Relaxed structures: F-43m InSb(110) on Pnma SrCO3(001)

4 cells of InSb(110) on 4 of SrCO3(001), with [1-1-2] along [1-10]; the film is strained by +2.8% and −2.5% in the plane and −0.1% along its normal. The learned potential PET-MAD placed the film on the substrate, for up to three pairs of terminations. DFT then relaxed up to 6 Å on each side of the interface, with the rest of the substrate held and the rest of the film rigid, and the same atoms of each slab alone.

The interface (40 C, 40 In, 120 O, 40 Sb and 40 Sr atoms), relaxed in r2SCAN+rVV10:
280
Lattice="5.1074 5.9142 0 -10.2148 11.8284 0 0 0 57.6" pbc="T T F"
O -1.279 6.667 7.039
O 3.828 6.667 7.039
O -6.387 12.582 7.039
O -1.279 12.582 7.039
Sr 1.277 1.605 7.279
Sr -3.83 7.519 7.279
Sr 1.277 7.519 7.279
Sr -3.83 13.433 7.279
O -2.401 3.472 7.888
O -0.154 3.467 7.891
O 2.707 3.472 7.888
O -7.508 9.386 7.888
O -5.261 9.381 7.891
O -2.401 9.386 7.888
O -0.154 9.381 7.891
O -5.261 15.295 7.891
C -1.277 6.477 8.296
C 3.83 6.477 8.296
C -6.385 12.392 8.296
C -1.278 12.392 8.296
C -1.278 3.491 8.508
C -6.385 9.405 8.508
C -1.278 9.405 8.508
C -6.385 15.319 8.508
O -0.167 0.505 8.962
O -5.275 6.419 8.962
O -2.386 6.426 8.965
O -0.167 6.419 8.962
O 2.721 6.426 8.965
O -7.493 12.34 8.965
O -5.275 12.333 8.962
O -2.386 12.34 8.965
O -1.278 3.569 9.804
Sr -3.831 4.474 9.846
Sr 1.276 4.474 9.846
O -6.385 9.483 9.804
O -1.278 9.483 9.804
Sr -8.938 10.388 9.846
Sr -3.831 10.388 9.846
O -6.386 15.397 9.804
Sr -1.276 7.361 11.235
Sr 3.832 7.361 11.235
Sr -6.383 13.275 11.235
Sr -1.276 13.275 11.235
O 1.276 2.359 11.273
O -3.831 8.273 11.273
O 1.277 8.273 11.273
O -3.831 14.187 11.273
O -2.712 5.388 12.054
O 0.158 5.388 12.054
O 2.395 5.388 12.054
O -7.82 11.302 12.054
O -4.949 11.302 12.054
O -2.712 11.302 12.054
O 0.158 11.302 12.054
O -4.949 17.216 12.054
C 1.277 2.432 12.556
C -3.831 8.346 12.556
C 1.277 8.346 12.556
C -3.831 14.26 12.556
C -3.831 5.389 12.704
C 1.277 5.389 12.704
C -8.938 11.303 12.704
C -3.831 11.303 12.704
O 0.158 2.431 13.206
O -4.949 8.345 13.206
O -2.712 8.345 13.206
O 0.158 8.345 13.206
O 2.395 8.345 13.206
O -7.82 14.259 13.206
O -4.949 14.259 13.206
O -2.712 14.259 13.206
Sr -1.277 4.395 14.028
O -3.831 5.327 13.993
O 1.277 5.327 13.993
Sr -6.384 10.309 14.028
Sr -1.277 10.309 14.028
O -8.938 11.241 13.993
O -3.831 11.241 13.993
Sr -6.384 16.224 14.028
Sr 1.277 1.519 15.435
Sr -3.831 7.433 15.435
Sr 1.277 7.433 15.435
Sr -3.831 13.348 15.435
O -1.277 6.502 15.47
O 3.831 6.502 15.47
O -6.384 12.416 15.47
O -1.277 12.416 15.47
O -2.395 3.483 16.257
O -0.158 3.483 16.257
O 2.712 3.484 16.257
O -7.503 9.398 16.257
O -5.266 9.398 16.257
O -2.395 9.398 16.257
O -0.158 9.398 16.257
O -5.266 15.312 16.257
C -1.277 6.439 16.759
C 3.831 6.439 16.759
C -6.384 12.354 16.759
C -1.277 12.354 16.759
C -1.277 3.482 16.907
C -6.384 9.396 16.907
C -1.277 9.396 16.907
C -6.384 15.31 16.907
O -0.158 0.526 17.409
O -5.266 6.441 17.409
O -2.395 6.441 17.409
O -0.158 6.441 17.409
O 2.712 6.441 17.409
O -7.503 12.355 17.409
O -5.266 12.355 17.409
O -2.395 12.355 17.409
O -1.277 3.544 18.196
Sr -3.831 4.476 18.231
Sr 1.277 4.476 18.231
O -6.384 9.459 18.196
O -1.277 9.459 18.196
Sr -8.938 10.39 18.231
Sr -3.831 10.39 18.231
O -6.384 15.373 18.196
Sr -1.277 7.352 19.638
Sr 3.831 7.352 19.638
Sr -6.384 13.266 19.638
Sr -1.277 13.266 19.638
O 1.277 2.37 19.673
O -3.831 8.284 19.673
O 1.277 8.284 19.673
O -3.831 14.198 19.673
O -2.712 5.388 20.461
O 0.158 5.388 20.461
O 2.395 5.388 20.461
O -7.82 11.302 20.461
O -4.949 11.302 20.461
O -2.712 11.302 20.461
O 0.158 11.302 20.461
O -4.949 17.216 20.461
C 1.277 2.432 20.962
C -3.831 8.346 20.962
C 1.277 8.346 20.962
C -3.831 14.26 20.962
C -3.831 5.389 21.111
C 1.277 5.389 21.111
C -8.938 11.303 21.111
C -3.831 11.303 21.111
O 0.158 2.431 21.612
O -4.949 8.345 21.612
O -2.712 8.345 21.612
O 0.158 8.345 21.612
O 2.395 8.345 21.612
O -7.82 14.259 21.612
O -4.949 14.259 21.612
O -2.712 14.259 21.612
O -3.83 5.309 22.393
O 1.276 5.312 22.394
Sr -6.382 10.324 22.429
Sr -1.278 10.318 22.422
O -8.938 11.241 22.395
O -3.83 11.237 22.393
Sr -1.279 4.391 22.46
Sr -6.381 16.231 22.458
Sr 1.282 1.537 23.841
Sr -3.832 7.407 23.814
Sr 1.281 7.413 23.831
Sr -3.827 13.353 23.828
O -1.3 6.509 23.87
O 3.821 6.533 23.876
O -1.269 12.434 23.856
O -6.372 12.453 23.857
O -5.257 9.366 24.619
O -2.376 9.357 24.629
O -0.149 9.384 24.633
O -2.397 3.457 24.742
O 2.717 3.491 24.733
O -7.481 9.387 24.654
O -5.274 15.303 24.712
O -0.175 3.466 24.781
C -1.284 6.419 25.166
C 3.828 6.457 25.175
C -1.275 12.345 25.151
C -6.369 12.378 25.154
C -6.358 9.426 25.304
C -1.264 9.376 25.294
C -1.297 3.497 25.425
C -6.378 15.368 25.39
O -0.151 0.526 25.783
O -5.26 6.408 25.775
O -2.401 6.39 25.8
O -0.151 6.39 25.765
O 2.708 6.431 25.8
O -5.243 12.335 25.77
O -2.4 12.308 25.765
O -7.49 12.375 25.774
Sr -3.831 10.434 26.347
Sr -3.879 4.535 26.426
Sr -8.892 10.494 26.38
Sr 1.297 4.552 26.487
O -1.264 9.468 26.563
O -6.334 9.604 26.561
O -1.321 3.649 26.696
O -6.367 15.558 26.65
Sb 0.513 1.623 29.167
Sb -0.741 6.143 29.183
Sb -1.98 10.655 29.355
Sb -3.363 14.95 29.418
In -1.448 3.511 29.897
In -2.674 8.017 30.008
In -5.377 16.812 30.08
In -4.059 12.374 30.171
In 0.518 6.359 31.735
In -8.435 13.742 31.706
Sb -4.777 7.532 31.827
Sb 1.595 8.981 31.807
In -7.025 9.304 31.819
In -0.618 10.792 31.844
Sb 2.754 4.566 31.892
Sb -6.179 11.972 31.916
Sb 0.312 1.615 34.143
In -1.908 3.409 34.142
Sb -0.965 6.05 34.143
In -3.185 7.844 34.142
Sb -2.242 10.486 34.143
In -4.462 12.28 34.142
Sb -3.518 14.922 34.143
In -5.739 16.715 34.142
Sb 2.866 4.572 36.449
In 0.645 6.366 36.448
Sb -4.795 7.529 36.449
Sb 1.589 9.007 36.449
In -7.016 9.323 36.448
In -0.632 10.801 36.448
Sb -6.072 11.964 36.449
In -8.293 13.758 36.448
Sb 0.312 1.615 38.755
In -1.908 3.409 38.754
Sb -0.965 6.05 38.755
In -3.185 7.844 38.754
Sb -2.242 10.486 38.755
In -4.462 12.28 38.754
Sb -3.518 14.922 38.755
In -5.739 16.715 38.754
Sb 2.866 4.572 41.061
In 0.645 6.366 41.06
Sb -4.795 7.529 41.061
Sb 1.589 9.007 41.061
In -7.016 9.323 41.06
In -0.632 10.801 41.06
Sb -6.072 11.964 41.061
In -8.293 13.758 41.06
Sb 0.312 1.615 43.367
In -1.908 3.409 43.366
Sb -0.965 6.05 43.367
In -3.185 7.844 43.366
Sb -2.242 10.486 43.367
In -4.462 12.28 43.366
Sb -3.518 14.922 43.367
In -5.739 16.715 43.366
Sb 2.866 4.572 45.673
In 0.645 6.366 45.672
Sb -4.795 7.529 45.673
Sb 1.589 9.007 45.673
In -7.016 9.323 45.672
In -0.632 10.801 45.672
Sb -6.072 11.964 45.673
In -8.293 13.758 45.672
Sb 0.267 1.608 47.947
Sb -1.01 6.044 47.947
Sb -2.287 10.479 47.947
Sb -3.564 14.915 47.947
In -1.961 3.401 48.037
In -3.238 7.836 48.037
In -4.515 12.272 48.037
In -5.792 16.708 48.037
In 1.105 6.484 49.716
In -6.556 9.441 49.716
In -0.172 10.92 49.716
In -7.833 13.877 49.716
Sb 3.056 4.636 50.534
Sb -4.605 7.593 50.534
Sb 1.78 9.071 50.534
Sb -5.881 12.028 50.534

The strained slab of F-43m InSb(110) alone (40 In and 40 Sb atoms), relaxed in r2SCAN+rVV10:
80
Lattice="5.1074 5.9142 0 -10.2148 11.8284 0 0 0 34.56" pbc="T T F"
Sb 0.525 1.672 6.639
Sb -0.755 6.106 6.642
Sb -2.032 10.543 6.642
Sb -3.308 14.98 6.642
In -1.443 3.517 7.463
In -2.72 7.955 7.463
In -3.997 12.392 7.463
In -5.273 16.828 7.463
In 0.592 6.342 9.139
In -7.069 9.299 9.139
In -0.685 10.777 9.138
In -8.347 13.735 9.137
Sb 2.827 4.553 9.245
Sb -4.834 7.51 9.246
Sb 1.55 8.989 9.246
Sb -6.112 11.947 9.246
Sb 0.325 1.605 11.516
In -1.896 3.399 11.515
Sb -0.952 6.041 11.516
In -3.173 7.835 11.515
Sb -2.229 10.476 11.516
In -4.45 12.27 11.515
Sb -3.506 14.912 11.516
In -5.726 16.706 11.515
Sb 2.878 4.562 13.822
In 0.658 6.356 13.821
Sb -4.783 7.519 13.822
Sb 1.602 8.998 13.822
In -7.003 9.313 13.821
In -0.619 10.792 13.821
Sb -6.059 11.955 13.822
In -8.28 13.749 13.821
Sb 0.325 1.605 16.128
In -1.896 3.399 16.127
Sb -0.952 6.041 16.128
In -3.173 7.835 16.127
Sb -2.229 10.476 16.128
In -4.45 12.27 16.127
Sb -3.506 14.912 16.128
In -5.726 16.706 16.127
Sb 2.878 4.562 18.434
In 0.658 6.356 18.433
Sb -4.783 7.519 18.434
Sb 1.602 8.998 18.434
In -7.003 9.313 18.433
In -0.619 10.792 18.433
Sb -6.059 11.955 18.434
In -8.28 13.749 18.433
Sb 0.325 1.605 20.74
In -1.896 3.399 20.739
Sb -0.952 6.041 20.74
In -3.173 7.835 20.739
Sb -2.229 10.476 20.74
In -4.45 12.27 20.739
Sb -3.506 14.912 20.74
In -5.726 16.706 20.739
Sb 2.878 4.562 23.046
In 0.658 6.356 23.045
Sb -4.783 7.519 23.046
Sb 1.602 8.998 23.046
In -7.003 9.313 23.045
In -0.619 10.792 23.045
Sb -6.059 11.955 23.046
In -8.28 13.749 23.045
Sb 0.279 1.598 25.32
Sb -0.997 6.034 25.32
Sb -2.274 10.47 25.32
Sb -3.551 14.905 25.32
In -1.948 3.391 25.41
In -3.225 7.827 25.41
In -4.502 12.262 25.41
In -5.779 16.698 25.41
In 1.118 6.475 27.089
In -6.543 9.432 27.089
In -0.159 10.91 27.089
In -7.82 13.867 27.089
Sb 3.069 4.626 27.906
Sb -4.592 7.583 27.906
Sb 1.792 9.062 27.906
Sb -5.869 12.019 27.906
